Relaxed crystal structures

Os2Si3C (I-4m2), relaxed in r2SCAN:
{"group": "I-4m2", "cell": {"a": 2.93, "c": 16.887}, "sites": [["Si", "2a", 0, 0, 0], ["Os", "4e", 0, 0, 0.413], ["Si", "4e", 0, 0, 0.1778], ["C", "2c", 0, 0.5, 0.25]]}

Os4Be2Si3 (I4/mmm), relaxed in r2SCAN:
{"group": "I4/mmm", "cell": {"a": 2.91, "c": 25.202}, "sites": [["Si", "2a", 0, 0, 0], ["Os", "4e", 0, 0, 0.4423], ["Si", "4e", 0, 0, 0.1202], ["Os", "4e", 0, 0, 0.3266], ["Be", "4e", 0, 0, 0.2276]]}

Os4Be2Si3 (Cmmm), relaxed in r2SCAN:
{"group": "Cmmm", "cell": {"a": 24.872, "b": 4.154, "c": 4.116}, "sites": [["Si", "2a", 0, 0, 0], ["Si", "2c", 0.5, 0, 0.5], ["Os", "4g", 0.4409, 0, 0], ["Os", "4h", 0.0573, 0, 0.5], ["Be", "4g", 0.1155, 0, 0], ["Si", "4h", 0.3812, 0, 0.5], ["Os", "4g", 0.3248, 0, 0], ["Os", "4h", 0.1735, 0, 0.5], ["Si", "4g", 0.2231, 0, 0], ["Be", "4h", 0.2741, 0, 0.5]]}

Os4Be2Si3 (Cmmm), relaxed in LDA:
{"group": "Cmmm", "cell": {"a": 24.712, "b": 4.123, "c": 4.085}, "sites": [["Si", "2a", 0, 0, 0], ["Si", "2c", 0.5, 0, 0.5], ["Os", "4g", 0.4407, 0, 0], ["Os", "4h", 0.0576, 0, 0.5], ["Be", "4g", 0.1155, 0, 0], ["Si", "4h", 0.3812, 0, 0.5], ["Os", "4g", 0.3249, 0, 0], ["Os", "4h", 0.1735, 0, 0.5], ["Si", "4g", 0.2232, 0, 0], ["Be", "4h", 0.2741, 0, 0.5]]}

W3Re2Si3C (P63/mcm), relaxed in r2SCAN:
{"group": "P6_3/mcm", "cell": {"a": 7.145, "c": 5.311}, "sites": [["Re", "4d", "1/3", "2/3", 0], ["W", "6g", 0.2345, 0, 0.25], ["Si", "6g", 0.5905, 0, 0.25], ["C", "2b", 0, 0, 0]]}

Os2Ir4Be4Si5 (Fmmm), relaxed in r2SCAN:
{"group": "Fmmm", "cell": {"a": 4.277, "b": 12.828, "c": 13.078}, "sites": [["Si", "4a", 0, 0, 0], ["Be", "8h", 0, 0.3249, 0], ["Os", "8i", 0, 0, 0.3932], ["Ir", "16m", 0, 0.3393, 0.3895], ["Be", "8i", 0, 0, 0.2045], ["Si", "16m", 0, 0.3412, 0.1965]]}

Os6Be4Si5 (Fmmm), relaxed in r2SCAN:
{"group": "Fmmm", "cell": {"a": 4.239, "b": 12.599, "c": 13.204}, "sites": [["Si", "4a", 0, 0, 0], ["Be", "8h", 0, 0.3212, 0], ["Os", "8i", 0, 0, 0.3935], ["Os", "16m", 0, 0.3339, 0.3885], ["Be", "8i", 0, 0, 0.2018], ["Si", "16m", 0, 0.3407, 0.1984]]}

Os4Be2Si3 (I4mm), relaxed in r2SCAN:
{"group": "I4mm", "cell": {"a": 2.93, "c": 24.736}, "sites": [["Be", "2a", 0, 0, 0], ["Os", "2a", 0, 0, 0.5489], ["Si", "2a", 0, 0, 0.1056], ["Os", "2a", 0, 0, 0.6661], ["Si", "2a", 0, 0, 0.2286], ["Os", "2a", 0, 0, 0.7834], ["Be", "2a", 0, 0, 0.3403], ["Os", "2a", 0, 0, 0.8976], ["Si", "2a", 0, 0, 0.449]]}

Os4Be2Si3 (Amm2), relaxed in r2SCAN:
{"group": "Amm2", "cell": {"a": 4.134, "b": 4.135, "c": 24.808}, "sites": [["Be", "2a", 0, 0, 0.0003], ["Be", "2b", 0.5, 0, 0.5], ["Os", "2a", 0, 0, 0.5482], ["Os", "2b", 0.5, 0, 0.0479], ["Si", "2a", 0, 0, 0.1073], ["Si", "2b", 0.5, 0, 0.6048], ["Os", "2a", 0, 0, 0.6643], ["Os", "2b", 0.5, 0, 0.1641], ["Be", "2a", 0, 0, 0.2225], ["Si", "2b", 0.5, 0, 0.7252], ["Os", "2a", 0, 0, 0.78], ["Os", "2b", 0.5, 0, 0.28], ["Si", "2a", 0, 0, 0.334], ["Be", "2b", 0.5, 0, 0.8373], ["Os", "2a", 0, 0, 0.8969], ["Os", "2b", 0.5, 0, 0.3969], ["Si", "2a", 0, 0, 0.45], ["Si", "2b", 0.5, 0, 0.9485]]}

Os4Be2Si3 (R-3m), relaxed in r2SCAN:
{"group": "R-3m", "cell": {"a": 4.006, "c": 24.871}, "sites": [["Be", "6c", 0, 0, 0.1031], ["Os", "6c", 0, 0, 0.2023], ["Si", "6c", 0, 0, 0.3008], ["Os", "6c", 0, 0, 0.3974], ["Si", "3b", 0, 0, 0.5]]}
